Relaxed structures: Tc3Y on amorphous ZrO2

The learned potential PET-MAD made the oxide and the electrode by melting and quenching. DFT then relaxed the atoms toward forces of 0.1 eV/Å.

A periodic stack of oxide and electrode (O84Tc48Y16Zr42), relaxed in r2SCAN:
190
Lattice="10.5 0 0 0 10.5 0 0 0 25.3083" pbc="T T T"
Zr 10.294 9.43 0.083
Zr 3.495 2.679 0.248
Zr 3.945 9.544 0.163
Zr 1.465 5.935 0.272
O 7.174 6.09 0.545
O 8.56 8.347 0.557
Zr 10.19 2.473 0.946
O 5.365 8.226 1.05
Zr 7.019 0.938 1.055
O 0.576 7.769 1.098
O 5.249 3.163 1.238
O 0.597 4.325 1.251
O 0.431 0.469 1.356
O 3.79 0.707 1.42
O 8.064 2.859 1.401
O 5.004 5.706 1.744
Zr 6.875 4.508 1.961
O 2.903 8.947 2.024
O 2.649 2.799 2.202
O 2.293 6.101 2.241
Zr 7.54 7.87 2.217
O 7.308 9.944 2.38
Zr 2.138 0.35 2.563
Zr 4.134 7.326 2.612
O 6.118 1.517 2.834
O 10.438 2.63 3.124
O 7.909 5.93 3.119
Zr 0.996 7.581 3.152
Zr 4.48 2.716 3.319
Zr 1.416 4.188 3.251
O 9.278 8.078 3.426
O 5.848 7.785 3.658
O 1.002 9.602 3.744
O 6.092 4.073 3.764
O 0.172 5.747 3.757
O 3.223 1.08 4.096
O 8.964 0.455 4.195
O 3.326 4.204 4.32
O 2.891 7.532 4.288
Zr 6.958 0.682 4.374
Zr 9.035 6.327 4.908
Zr 9.839 2.319 5.134
Zr 9.982 9.494 5.126
O 5.29 2.08 5.199
O 1.087 3.439 5.225
O 7.799 2.216 5.407
O 0.453 7.634 5.419
O 5.73 9.92 5.428
O 8.941 4.386 5.673
Zr 6.17 7.861 5.69
Zr 6.633 3.849 5.77
Zr 3.958 0.479 5.923
O 6.904 5.968 5.864
O 8.342 8.253 5.886
O 0.133 0.699 6.101
Zr 2.757 3.914 6.27
Zr 2.478 7.648 6.251
O 4.489 7.246 6.548
O 2.508 9.664 6.456
O 4.832 4.144 6.87
O 2.089 5.712 6.864
O 3.017 1.943 7.001
Tc 6.088 10.276 7.663
Tc 8.979 4.462 7.831
Y 1.352 0.52 7.972
Y 5.521 5.911 8.17
Y 8.269 8.51 8.326
Y 4.834 2.365 8.429
Y 1.027 5.792 8.818
Tc 9.978 2.597 9.04
Tc 7.538 1.105 9.158
Tc 7.405 3.566 9.389
Tc 5.015 9.339 9.457
Tc 8.688 6.144 9.74
Tc 0.287 8.424 9.843
Tc 9.665 0.051 10.132
Tc 2.644 8.271 10.074
Y 2.508 3.448 10.468
Tc 2.693 0.228 10.604
Tc 4.239 6.329 10.579
Tc 6.561 7.556 10.754
Tc 5.004 1.308 11.005
Tc 9.944 3.944 10.966
Tc 5.614 4.294 11.027
Tc 7.027 10.056 11.095
Tc 0.384 1.591 11.615
Tc 7.647 2.201 11.597
Tc 0.212 6.185 11.738
Tc 8.867 7.993 11.776
Tc 7.924 5.099 11.955
Tc 2.598 6.314 12.282
Y 4.342 9.046 12.354
Tc 9.008 0.336 12.721
Y 1.099 9.256 12.671
Tc 2.858 1.437 12.859
Tc 4.146 3.493 12.914
Tc 1.426 3.796 12.977
Tc 5.664 1.02 13.337
Tc 9.243 3.46 13.44
Tc 7.29 9.005 13.445
Y 5.683 6.263 13.479
Tc 6.666 3.235 13.84
Tc 8.747 6.346 13.985
Tc 0.725 6.86 14.27
Tc 2.965 5.244 14.49
Tc 7.776 1.028 14.686
Y 0.337 1.454 14.824
Tc 3.252 7.768 14.921
Tc 9.549 9.052 14.87
Tc 3.33 0.119 14.983
Tc 0.408 4.55 15.114
Tc 5.34 9.207 15.073
Tc 2.796 2.731 15.456
Tc 4.892 4.016 15.5
Tc 7.223 7.141 15.787
Tc 1.447 9.149 15.97
Y 7.983 4.096 16.341
Tc 7.561 9.543 16.284
Tc 5.31 6.075 16.674
Y 5.532 1.54 16.859
Y 9.839 7.019 16.877
Y 2.38 5.953 17.117
Tc 2.121 0.741 17.225
Tc 0.465 3.636 17.367
Y 9.706 0.364 17.703
Y 4.851 8.842 17.773
O 7.013 3.071 18.049
O 7.348 9.036 18.421
O 4.056 5.454 18.546
O 5.579 0.321 18.786
O 9.38 6.875 19.015
Zr 1.516 9.2 19.018
Zr 5.524 4.063 19.12
O 1.75 7.036 19.075
O 4.1 2.557 19.19
Zr 7.397 7.017 19.18
O 8.499 1.201 19.31
Zr 2.051 3.022 19.278
O 1.904 0.938 19.441
Zr 8.44 3.139 19.662
O 0.01 3.566 19.718
O 3.495 8.963 19.722
O 10.095 9.613 19.656
Zr 0.332 5.631 19.764
Zr 3.886 0.563 19.919
Zr 7.212 10.346 20.005
O 7.312 5.051 20.053
Zr 3.554 6.602 20.093
O 5.502 7.394 20.1
O 6.509 2.708 20.616
O 2.273 4.971 20.62
O 7.667 8.434 21.035
O 4.795 4.73 21.099
O 5.574 10.303 21.392
O 10.09 5.982 21.531
O 1.279 8.7 21.556
Zr 9.783 9.346 21.678
O 8.251 0.251 21.823
O 3.245 1.023 21.8
O 8.835 3.211 21.837
Zr 5.621 8.266 22.011
O 3.843 6.981 22.125
Zr 6.606 4.149 22.151
O 1.421 3.458 22.592
Zr 3.26 4.699 22.695
O 0.043 0.582 22.782
Zr 10.13 4.634 22.968
Zr 4.983 1.012 23.084
O 8.014 5.32 23.079
Zr 2.326 8.075 23.115
Zr 1.777 1.548 23.189
Zr 8.646 1.661 23.221
O 6.664 2.299 23.31
O 4.201 9.225 23.297
O 3.942 2.878 23.372
O 1.701 6.099 23.387
O 5.294 5.052 23.558
O 9.611 8.476 23.551
O 6.397 7.546 23.688
O 9.634 3.069 24.33
Zr 8.333 6.941 24.292
O 3.423 0.848 24.382
O 1.681 9.443 24.501
O 10.034 5.842 24.646
O 5.807 0.234 24.915
O 3.135 4.722 25.031
O 1.497 2.249 25.088
Zr 5.094 6.325 25.084
O 3.304 7.388 25.08
O 8.774 0.678 25.185

A periodic stack of oxide and electrode (O84Tc48Y16Zr42), relaxed in r2SCAN:
190
Lattice="10.5 0 0 0 10.5 0 0 0 25.5957" pbc="T T T"
Zr 2.092 4.096 0.089
O 5.966 10.473 0.145
Zr 7.245 1.629 0.498
O 3.022 2.19 0.533
Zr 9.459 3.966 0.77
O 0.588 5.44 0.805
Zr 9.418 9.569 0.758
O 3.242 7.402 0.861
O 0.384 7.943 1.159
O 8.453 5.774 1.437
Zr 2.106 9.226 1.584
O 0.52 0.009 1.716
O 5.835 5.782 1.732
O 8.543 0.663 1.893
O 7.815 3.243 1.925
O 3.152 4.33 2.009
O 5.598 1.781 2.063
O 0.085 3.183 2.291
O 3.372 0.086 2.448
Zr 3.929 6.298 2.416
O 8.546 8.374 2.421
Zr 3.625 2.229 2.522
Zr 10.059 6.716 2.564
Zr 7.19 4.849 3.028
Zr 10.107 1.342 3.145
O 1.286 5.973 3.31
O 2.518 8.309 3.401
O 1.86 2.083 3.522
O 9.239 5.077 3.71
O 5.151 7.729 3.686
Zr 7.16 8.447 3.862
Zr 6.462 1.624 3.951
O 5.984 3.657 4.018
Zr 1.09 4.022 4.038
O 6.002 10.104 3.98
O 3.503 5.812 4.337
Zr 3.972 9.726 4.273
O 0.426 0.037 4.477
O 8.4 1.31 4.451
O 4.34 1.525 4.512
O 10.162 7.578 4.525
O 7.153 6.437 4.625
O 10.376 2.701 5.024
Zr 1.874 7.049 5.15
O 2.517 3.455 5.549
Zr 9.141 5.966 5.625
Zr 4.941 6.537 5.597
O 7.973 9.063 5.557
Zr 1.633 1.394 5.695
O 0.613 5.355 5.776
O 3.595 8.319 5.768
Zr 10.039 9.398 5.908
O 6.54 1.967 6.217
Zr 4.567 2.916 6.214
Zr 8.654 2.301 6.349
O 8.387 4.294 6.433
O 5.39 4.756 6.43
O 0.961 8.124 6.714
O 3.001 6.135 6.851
Tc 2.625 9.691 7.147
O 8.607 6.957 7.278
O 5.772 7.268 7.295
Y 1.712 4.391 7.533
Y 7.213 8.886 7.746
O 9.405 9.579 7.83
Y 6.978 5.294 7.942
Tc 0.202 0.887 8.043
Tc 2.897 1.66 8.258
Tc 5.856 1.824 8.396
Y 3.822 7.13 8.625
Tc 4.46 10.354 8.714
Y 10.238 7.724 8.773
Tc 9.025 2.347 9.263
Tc 4.144 3.471 9.605
Tc 1.992 9.987 9.819
Tc 1.375 2.463 10.083
Tc 9.031 5.012 10.43
Tc 7.083 3.327 10.502
Tc 5.808 5.548 10.528
Tc 9.995 0.514 10.565
Tc 1.273 4.9 10.596
Tc 3.899 1.276 10.713
Tc 7.703 7.081 10.739
Y 7.025 0.38 10.823
Tc 1.69 7.774 10.865
Tc 3.588 5.741 11.485
Y 4.715 8.674 11.577
Tc 10.069 8.822 11.623
Tc 5.144 3.275 12.053
Tc 2.628 3.327 12.227
Tc 10.127 6.279 12.218
Y 9.821 2.991 12.446
Y 1.598 0.238 12.744
Tc 7.753 8.154 12.933
Tc 8.721 0.046 13.147
Y 7.033 5.256 13.117
Tc 2.454 7.319 13.087
Tc 4.473 1.024 13.188
Tc 7.033 2.089 13.346
Tc 1.229 5.265 13.807
Tc 6.17 9.899 13.939
Tc 3.949 5.021 14.012
Tc 5.097 7.202 14.174
Tc 2.178 2.598 14.436
Tc 3.501 9.177 14.514
Tc 5.135 2.971 14.839
Y 0.112 8.339 14.772
Tc 9.136 5.649 14.91
Tc 9.603 1.092 15.032
Tc 8.006 3.374 15.257
Tc 7.657 7.603 15.313
Tc 0.048 3.382 15.395
Tc 6.862 0.947 15.801
Tc 3.73 1.04 15.836
Tc 2.697 6.815 15.753
Tc 1.132 0.723 16.309
Tc 0.67 5.71 16.376
Tc 8.449 9.715 16.48
Y 5.561 5.355 16.601
Y 5.292 8.855 16.753
Tc 2.494 9.268 16.792
Y 2.591 3.699 17.143
Tc 5.621 2.303 17.221
Y 8.833 2.269 17.927
Y 8.776 6.944 17.949
O 9.266 9.051 18.344
Tc 3.05 1.351 18.363
O 1.169 5.126 18.356
O 4.012 4.908 18.579
Zr 2.691 6.604 18.63
O 5.47 9.771 18.668
Zr 0.51 10.108 18.691
O 1.905 8.561 18.86
O 6.368 3.334 19.076
Zr 7.377 9.785 19.052
O 9.129 3.829 19.41
O 4.233 7.473 19.709
Zr 3.622 9.603 19.677
O 9.815 6.598 19.819
O 7.891 1.063 19.878
Zr 4.509 3.37 19.889
O 7.369 7.889 19.892
O 10.498 1.062 20.062
Zr 0.288 4.807 20.21
O 3.898 1.287 20.447
Zr 7.607 3.813 20.78
O 1.866 6.067 20.776
O 6.769 5.617 20.99
Zr 1.748 1.466 21.103
O 5.214 9.415 21.119
Zr 5.633 7.364 21.183
O 9.508 9.232 21.4
O 2.208 9.897 21.447
Zr 8.719 7.135 21.454
Zr 8.985 0.732 21.626
O 5.95 2.738 21.692
O 0.908 3.396 21.698
O 3.89 4.316 21.717
O 9.259 5.069 21.789
Zr 5.259 0.69 22.017
O 8.642 2.663 22.188
O 7.173 0.204 22.591
O 0.279 0.758 22.644
Zr 2.634 5.719 22.565
O 7.133 7.854 22.643
O 4.287 6.994 22.722
Zr 0.691 9.206 22.72
O 10.189 7.346 22.829
O 3.883 1.702 23.221
Zr 5.113 3.715 23.432
Zr 9.934 3.755 23.355
O 4.859 9.786 23.628
O 1.086 5.195 23.818
O 2.036 7.567 23.755
O 6.419 5.039 24.051
Zr 6.964 9.306 24.188
O 3.532 4.642 24.38
Zr 3.882 8.124 24.513
O 9.132 5.344 24.592
O 0.172 9.184 24.649
Zr 0.117 6.905 24.763
O 5.697 2.431 24.902
O 8.34 0.098 24.987
O 8.501 2.85 24.997
Zr 4.249 0.885 25.077
O 0.491 3.085 25.072
O 5.788 7.713 25.126
O 8.415 7.919 25.193
Zr 7.16 6.253 25.411
O 2.969 9.775 25.396

A periodic stack of oxide and electrode (O84Tc48Y16Zr42), relaxed in r2SCAN:
190
Lattice="10.5 0 0 0 10.5 0 0 0 25.8066" pbc="T T T"
Zr 4.601 0.67 0.015
Zr 7.813 2.418 0.217
O 5.67 2.506 0.259
O 9.496 3.581 0.288
Zr 4.215 4.106 0.347
O 1.494 8.321 0.332
O 5.81 5.296 0.533
Zr 7.58 9.405 0.551
O 0.789 0.842 0.7
O 2.814 5.469 0.812
O 8.601 0.722 1.004
O 3.188 10.278 1.065
O 6.021 0.183 1.503
O 8.249 5.992 1.569
O 9.579 8.919 1.607
O 1.164 3.321 1.701
O 0.311 5.895 1.878
Zr 6.086 6.789 1.862
O 4.655 8.245 1.87
Zr 2.602 1.616 2.071
O 7.565 3.153 2.108
Zr 2.521 8.697 2.19
O 3.825 3.518 2.313
Zr 10.014 0.305 2.484
Zr 9.524 4.067 2.486
O 7.248 8.444 2.49
Zr 5.694 2.205 2.756
Zr 2.162 4.794 2.864
O 2.712 6.769 3
Zr 9.347 7.362 2.961
O 1.545 10.419 3.061
Zr 5.485 9.639 3.271
O 9.842 2.137 3.411
O 4.195 0.791 3.462
O 5.897 6.301 3.737
O 6.824 0.766 3.811
O 8.811 5.408 3.82
O 0.662 8.021 3.845
O 3.547 8.979 4.092
O 0.504 4.394 4.161
O 9.315 9.951 4.233
O 2.317 2.314 4.279
O 5.345 3.149 4.471
O 2.987 5.05 4.85
Zr 2.681 0.198 5.012
Zr 2.683 7.144 5.009
O 8.836 7.478 5.125
Zr 0.46 2.557 5.239
O 6.305 9.102 5.193
Zr 7.715 0.035 5.454
Zr 6.504 7.014 5.477
O 0.729 0.553 5.648
Zr 3.837 3.357 5.659
Zr 9.592 5.563 5.746
Zr 10.494 8.9 5.737
O 9.246 3.433 6.039
O 4.458 7.128 5.978
O 0.894 6.616 6.116
O 7.364 5.363 6.242
O 2.119 8.967 6.232
O 3.621 1.347 6.392
O 7.085 1.45 6.688
O 1.481 3.397 6.899
O 8.953 9.625 6.867
Zr 7.408 3.492 7.139
O 5.258 3.434 7.151
Y 5.213 1.214 7.947
Y 4.367 8.256 7.882
Tc 9.989 3.577 8.121
Y 1.677 5.605 8.057
Tc 6.681 6.059 8.389
Y 2 2.176 8.8
Tc 1.796 9.456 8.786
Tc 9.06 5.803 8.89
Tc 4.789 4.165 9.045
Y 8.449 9.253 8.989
Tc 9.686 1.62 9.851
Tc 4.394 6.399 9.913
Tc 10.421 7.441 10.052
Tc 3.637 10.42 10.097
Tc 2.382 7.73 10.348
Tc 6.481 0.764 10.444
Y 7.532 3.731 10.55
Tc 0.1 4.585 10.526
Tc 7.013 6.827 10.625
Tc 5.6 8.851 10.646
Tc 4.383 2.563 10.803
Tc 0.586 10.19 10.77
Tc 2.556 4.562 10.877
Tc 0.47 2.508 11.652
Tc 9.136 6.157 11.821
Tc 5.072 5.06 11.859
Tc 2.531 1.293 12.022
Tc 5.301 0.2 12.398
Tc 3.012 9.24 12.394
Y 8.596 1.066 12.504
Tc 0.649 7.567 12.645
Tc 2.941 6.483 12.662
Tc 5.173 7.645 12.793
Y 8.074 8.589 13.113
Tc 0.814 4.855 13.167
Tc 7.018 5.711 13.241
Tc 2.961 3.59 13.262
Tc 9.028 3.846 13.399
Y 5.873 2.858 13.472
Tc 0.82 10.086 13.476
Tc 3.455 0.812 14.345
Tc 0.561 1.965 14.34
Tc 9.45 6.219 14.518
Tc 2.654 8.259 14.664
Tc 6.76 0.438 14.808
Tc 4.938 9.264 14.808
Y 4.549 5.599 14.964
Tc 0.176 8.226 15.287
Tc 8.259 2.282 15.413
Tc 9.498 10.416 15.385
Tc 2.533 2.809 15.497
Tc 7.469 4.703 15.633
Tc 10.209 3.962 15.659
Tc 6.895 7.292 15.831
Y 1.609 5.863 16.382
Y 5.298 2.527 16.728
Tc 4.713 7.996 16.786
Y 2.251 10.223 16.768
Tc 10.401 1.515 16.939
Tc 8.982 6.656 16.966
Tc 9.495 9.008 17.5
Y 6.739 10.109 17.628
Y 8.938 3.705 18.247
Y 6.292 5.958 18.526
O 1.689 6.063 18.633
O 5.699 1.664 18.708
O 4.436 7.219 18.982
O 2.447 10.085 19.007
O 10.445 2.289 19.171
Zr 10.377 6.714 19.287
O 4.632 4.476 19.352
Zr 0.501 0.211 19.462
O 10.199 8.794 19.501
O 7.312 4.071 19.705
Zr 4.131 9.117 19.664
O 6.256 9.435 19.814
Zr 3.218 5.844 19.925
O 9.927 4.806 20.122
Zr 5.679 2.908 20.25
Zr 8.21 8.926 20.333
O 6.679 6.71 20.761
Zr 0.497 3.137 20.926
O 2.695 7.86 20.852
O 9.268 0.171 20.963
O 1.489 1.302 21.028
O 1.856 4.635 21.163
Zr 8.214 5.22 21.227
O 9.272 7.154 21.297
O 4.064 10.162 21.613
O 4.209 2.726 21.7
O 6.692 1.587 21.806
O 3.998 5.772 21.874
O 9.277 3.08 22.026
O 6.399 4.349 22.044
Zr 2.97 1.272 22.431
Zr 5.759 6.439 22.48
O 7.66 9.248 22.469
Zr 8.758 1.22 22.614
Zr 2.673 8.333 22.784
Zr 5.827 10.068 22.939
O 4.861 8.182 23.026
Zr 2.64 4.702 23.088
O 1.784 2.779 23.193
O 0.558 8.561 23.208
O 7.708 6.296 23.275
Zr 9.156 7.879 23.331
Zr 5.965 2.892 23.409
O 4.693 1.21 23.739
O 2.379 10.208 23.824
O 2.392 6.665 23.866
O 10.299 1.245 24.096
O 4.371 4.207 24.078
O 7.402 1.393 24.16
O 7.332 3.931 24.573
O 1.219 4.591 24.68
O 9.764 6.545 24.846
O 9.102 9.35 24.777
O 5.985 9.806 24.923
Zr 0.575 9.912 24.98
Zr 0.866 2.686 25.311
Zr 7.943 5.689 25.399
O 7.082 7.528 25.708
O 2.935 2.3 25.774
Zr 1.124 6.32 25.787

A periodic stack of oxide and electrode (O84Tc48Y16Zr42), relaxed in r2SCAN:
190
Lattice="10.5 0 0 0 10.5 0 0 0 25.2687" pbc="T T T"
Zr 0.426 7.11 0.021
Zr 3.618 9.147 0.021
O 6.257 3.759 0.227
Zr 7.955 5.114 0.183
Zr 7.406 8.539 0.157
O 8.907 2.942 0.338
O 2.555 5.656 0.27
O 8.205 10.431 0.369
Zr 7.198 1.8 0.56
Zr 4.58 5.624 0.62
O 8.694 7.085 1.145
O 0.165 1.194 1.217
O 0.832 3.663 1.337
O 4.108 7.581 1.35
O 0.191 8.993 1.449
O 2.83 10.259 1.436
O 5.623 1.255 1.803
O 3.748 4.002 2.005
O 0.727 6.537 1.972
O 6.392 8.845 2.002
O 8.484 4.516 2.225
O 5.9 5.881 2.23
O 8.051 1.655 2.489
Zr 9.77 2.829 2.523
Zr 1.936 4.986 2.457
Zr 1.261 0 2.59
Zr 4.399 2.296 3.01
Zr 9.71 7.629 3.009
Zr 5.055 7.597 3.22
Zr 6.977 10.45 3.194
O 8.771 9.416 3.4
O 2.594 1.454 3.492
Zr 7.145 5.011 3.655
O 0.647 3.998 3.795
O 3.261 6.206 3.791
O 0.038 1.299 3.874
O 5.753 3.492 4.002
O 0.785 9.134 4.135
O 8.206 6.706 4.156
O 3.627 8.754 4.326
O 5.39 0.924 4.386
O 6.225 8.895 4.538
O 0.243 6.695 4.579
O 8.288 3.791 4.938
O 5.77 6.281 4.855
O 7.926 0.766 5.033
Zr 2.058 7.566 5.106
Zr 9.621 10.244 5.15
Zr 1.556 2.091 5.262
O 3.315 3.164 5.498
Zr 6.737 2.326 5.615
Zr 10.042 5.016 5.602
Zr 4.705 9.893 5.716
Zr 4.211 5.103 5.755
O 2.145 5.584 5.911
Zr 7.181 7.469 6.066
O 0.299 3.268 6.273
O 8.817 8.801 6.358
O 0.402 0.639 6.486
O 5.684 3.824 6.609
O 8.472 5.931 6.801
O 5.694 0.97 7.004
O 5.714 8.653 7.008
Y 3.982 2.412 7.583
Tc 2.026 0.117 7.721
Tc 1.903 5.878 7.832
Tc 4.746 6.967 8.104
Tc 2.516 8.202 8.1
Y 10.142 2.369 8.161
Y 7.065 4.653 8.254
Y 9.98 8.814 8.269
Tc 9.996 5.768 8.408
Tc 7.055 1.668 8.711
Y 5.007 9.923 8.807
Tc 4.108 4.741 9.259
Tc 1.845 4.079 9.736
Tc 2.192 1.274 9.883
Tc 5.909 7.078 10.148
Tc 5.735 2.701 10.289
Tc 0.748 6.904 10.26
Tc 2.329 9.202 10.308
Tc 10.451 0.374 10.382
Tc 8.387 6.988 10.388
Tc 9.751 4.555 10.535
Tc 3.25 6.669 10.611
Tc 8.394 2.543 10.841
Y 7.492 10.278 10.827
Tc 0.451 2.519 11.507
Tc 7.321 5.009 11.521
Tc 4.495 8.793 11.525
Tc 4.454 0.937 11.556
Tc 10.079 8.84 11.598
Tc 3.187 2.912 11.847
Tc 4.73 4.998 11.904
Tc 1.612 5.109 12.005
Tc 9.72 6.264 12.482
Tc 1.658 7.582 12.667
Y 7.107 7.88 12.887
Y 1.936 10.389 12.895
Y 6.555 2.543 13.247
Tc 9.456 3.852 13.335
Tc 3.981 7.309 13.484
Tc 5.174 10.048 13.649
Y 9.333 0.688 13.68
Tc 1.24 2.782 13.973
Tc 3.316 4.435 14.01
Tc 5.96 5.403 14.085
Tc 9.737 8.193 14.286
Tc 3.713 1.501 14.506
Tc 8.296 5.52 14.573
Y 0.814 5.71 15.038
Tc 4.934 3.224 15.385
Tc 3.467 9.157 15.356
Tc 6.01 7.91 15.472
Tc 1.4 0.923 15.609
Tc 3.91 6.079 15.692
Tc 8.088 9.405 15.668
Tc 0.961 8.698 15.877
Y 9.428 2.818 16.59
Y 5.832 0.561 16.686
Y 2.639 3.42 17.054
Y 6.282 4.816 17.095
Y 8.987 7.131 17.212
Tc 2.287 7.163 17.246
Tc 9.945 10.261 17.18
Tc 4.602 7.957 17.377
Tc 2.677 10.261 17.465
O 7.595 3.012 17.806
O 0.424 3.357 18.395
O 3.061 1.628 18.592
O 7.623 5.658 18.635
O 6.132 0.353 18.915
Zr 0.97 1.459 19.115
O 10.057 6.86 19.248
O 5.448 4.14 19.35
O 2.869 4.297 19.293
Zr 1.019 8.631 19.315
Zr 8.087 0.06 19.353
O 2.198 6.76 19.352
O 5.035 7.814 19.353
Zr 0.837 5.171 19.451
O 10.255 10.301 19.459
Zr 7.55 3.645 19.684
Zr 4.222 5.976 19.795
Zr 4.441 9.725 19.788
O 8.786 1.938 20.139
Zr 4.016 2.708 20.099
O 8.192 8.636 20.213
Zr 8.027 6.658 20.337
O 2.618 9.224 20.603
O 9.037 4.735 20.654
O 1.965 1.908 20.971
O 4.529 0.961 21.163
O 6.164 6.165 21.204
O 6.761 2.946 21.474
O 1.128 4.938 21.458
O 7.496 0.102 21.566
O 3.507 6.586 21.656
O 0.409 8.662 21.686
O 5.074 8.884 21.78
O 3.944 3.666 21.912
Zr 8.503 1.833 22.215
O 8.851 6.87 22.179
Zr 8.939 8.994 22.268
Zr 2.303 8.404 22.446
Zr 9.906 5.18 22.591
Zr 2.767 1.677 22.824
Zr 5.622 0.047 22.869
Zr 5.554 7.183 22.873
O 9.912 3.116 22.974
O 9.517 0.273 23.146
Zr 2.727 5.25 23.107
Zr 5.849 3.511 23.239
O 1.135 6.551 23.342
O 7.081 8.64 23.301
O 3.302 10.153 23.261
O 7.676 4.635 23.474
O 7.089 1.686 23.729
O 4.644 1.856 23.68
O 2.061 3.469 23.799
O 4.717 5.174 23.812
O 3.765 7.547 23.89
O 1.222 1.113 24.144
O 9.445 8.403 24.353
O 1.534 8.81 24.547
O 9.932 5.306 24.721
Zr 0.397 2.846 24.827
O 5.481 9.761 24.806
O 6.411 6.684 24.938
Zr 10.383 10.197 24.984

A periodic stack of oxide and electrode (O84Tc48Y16Zr42), relaxed in r2SCAN:
190
Lattice="10.5 0 0 0 10.5 0 0 0 25.5599" pbc="T T T"
Zr 2.001 2.6 0.156
Zr 2.193 8.202 0.242
Zr 7.446 3.063 0.611
Zr 9.782 5.527 0.56
O 3.326 4.178 0.682
O 1.032 6.63 0.846
Zr 9.879 10.482 0.763
O 3.715 6.688 1.028
O 3.272 1.215 1.103
O 5.646 9.678 1.102
O 0.807 4.093 1.249
O 6.343 7.146 1.47
O 0.754 1.506 1.552
O 8.593 1.485 1.642
O 5.978 4.401 1.612
O 5.971 1.786 1.668
O 8.262 9.293 1.666
O 2.967 9.121 1.904
O 8.633 4.292 2.003
Zr 2.305 5.364 2.056
O 9.19 6.731 2.217
O 0.321 9.599 2.394
Zr 4.641 7.962 2.451
Zr 6.857 0.12 2.611
Zr 2.224 0.431 2.716
Zr 10.072 2.799 2.808
Zr 7.351 5.888 2.879
Zr 5.362 3.181 3.323
O 3.574 4.394 3.39
Zr 9.485 8.411 3.525
O 2.869 6.913 3.558
O 3.697 1.784 3.687
O 5.439 9.438 3.698
O 0.717 4.319 3.765
O 5.471 6.652 3.793
O 1.085 1.659 4.053
O 6.84 4.324 4.114
O 8.158 9.982 4.191
O 6.211 1.426 4.259
O 7.834 7.364 4.285
O 8.965 2.275 4.35
O 0.18 7.007 4.669
O 2.721 10.098 4.661
Zr 2.367 3.189 4.77
Zr 1.962 8.156 5.106
Zr 4.128 5.79 5.168
Zr 4.464 0.576 5.338
O 0.243 9.425 5.273
O 4.8 3.807 5.442
Zr 6.239 8.099 5.392
Zr 8.027 1.045 5.558
Zr 10.496 5.152 5.627
O 2.293 5.1 5.735
O 4.035 7.872 5.727
O 8.628 4.91 6.031
Zr 1.056 0.761 6.176
O 2.992 1.825 6.224
O 6.033 10.028 6.209
O 0.763 3.212 6.275
O 5.888 6.216 6.394
Zr 6.735 4.289 6.49
O 6.968 2.264 6.735
O 9.582 0.743 6.891
Y 9.907 8.694 7.309
Tc 2.743 7.502 7.701
Y 2.083 4.306 7.9
Tc 7.227 6.951 7.927
Tc 3.075 1.328 8.308
Tc 5.674 1.943 8.287
Y 5.415 9.44 8.32
Tc 4.91 6.049 8.546
Tc 2.119 9.653 8.51
Y 9.6 1.636 9.081
Tc 1.122 6.693 9.238
Tc 4.643 3.748 9.394
Tc 7.607 4.598 9.683
Tc 9.062 6.616 9.669
Tc 8.216 9.398 9.777
Tc 0.105 8.945 10.231
Tc 6.719 1.403 10.305
Tc 2.055 2.779 10.297
Tc 6.611 7.244 10.255
Tc 4.248 0.473 10.482
Tc 1.667 0.384 10.722
Tc 10.143 4.364 10.721
Tc 2.597 5.195 10.862
Y 3.446 7.946 10.905
Tc 5.432 5.151 11.217
Tc 6.195 9.592 11.421
Tc 7.68 3.097 11.68
Tc 0.223 6.595 11.839
Tc 8.656 0.51 11.907
Tc 0.19 1.957 11.994
Tc 8.578 8.182 11.982
Tc 7.893 5.744 12.082
Y 4.079 2.653 12.408
Tc 1.536 4.212 12.86
Tc 6.033 7.32 13.01
Y 0.471 9.569 13.121
Tc 6.746 1.41 13.441
Tc 4.135 5.879 13.382
Y 9.396 3.667 13.815
Tc 6.203 4.279 13.794
Tc 1.775 6.727 13.763
Tc 7.537 9.441 13.823
Y 4.365 9.869 13.776
Tc 9.491 7.042 14.256
Tc 8.897 0.925 14.949
Y 1.587 1.679 15.037
Tc 2.902 4.36 14.959
Tc 7.835 5.558 15.173
Tc 0.529 5.296 15.433
Tc 6.584 7.639 15.442
Tc 6.926 2.608 15.512
Tc 4.223 7.549 15.501
Tc 1.214 8.495 15.536
Tc 4.528 2.228 15.555
Tc 9.17 9.266 15.751
Tc 3.095 9.664 16.397
Y 5.28 5.059 16.834
Y 6.387 10.453 17.101
Y 9.646 3.406 17.284
Tc 2.514 3.66 17.271
Tc 3.393 1.224 17.616
Y 1.882 6.769 17.596
Y 8.794 7.059 17.622
Y 0.397 10.376 17.815
O 7.092 1.27 18.84
O 5.483 5.037 19.124
O 0.009 7.09 19.13
O 10.261 1.726 19.192
O 1.575 4.358 19.249
O 8.942 4.487 19.157
O 7.374 7.117 19.407
O 5.536 9.728 19.367
O 3.127 7.085 19.519
Zr 1.879 2.147 19.657
O 1.438 9.492 19.666
O 3.452 0.675 19.76
Zr 3.571 5.056 19.791
Zr 3.579 9.056 19.989
Zr 5.373 1.482 20.098
Zr 7.213 5.089 20.21
O 8.995 9.655 20.237
Zr 8.495 1.418 20.251
Zr 10.469 5.311 20.282
O 3.741 3.07 20.457
Zr 6.897 8.699 20.537
Zr 0.159 8.538 20.733
O 6.991 2.974 20.755
O 8.818 5.981 21.328
O 7.048 0.211 21.385
O 5.103 8.16 21.377
O 0.83 6.826 21.622
O 0.437 4.103 21.802
O 2.993 5.048 21.857
O 1.826 1.594 21.954
O 2.918 9.356 22.034
O 6.402 5.316 22.073
O 9.185 1.516 22.244
O 5.044 1.969 22.198
Zr 3.257 3.011 22.533
O 7.829 8.208 22.469
O 0.053 9.608 22.538
Zr 8.559 10.102 22.829
O 8.357 3.907 22.876
Zr 6.393 3.333 22.969
Zr 1.562 5.734 23.117
Zr 8.074 6.004 23.245
Zr 4.435 8.38 23.29
Zr 1.778 0.074 23.37
Zr 10.119 3.072 23.386
O 4.606 4.105 23.83
O 1.705 3.777 23.981
O 10.151 5.561 23.992
O 2.773 7.123 24.033
O 5.839 9.69 24.086
O 3.258 1.615 24.206
O 5.623 7.088 24.431
O 0.504 1.433 24.51
O 3.357 9.612 24.642
O 6.433 1.98 24.657
O 6.918 4.666 24.784
O 8.472 10.007 24.806
O 8.394 6.962 25.112
O 0.789 9.44 25.171
Zr 4.877 0.686 25.319
O 9.27 3.44 25.281
Zr 5.017 5.301 25.453
Zr 7.05 8.447 25.49
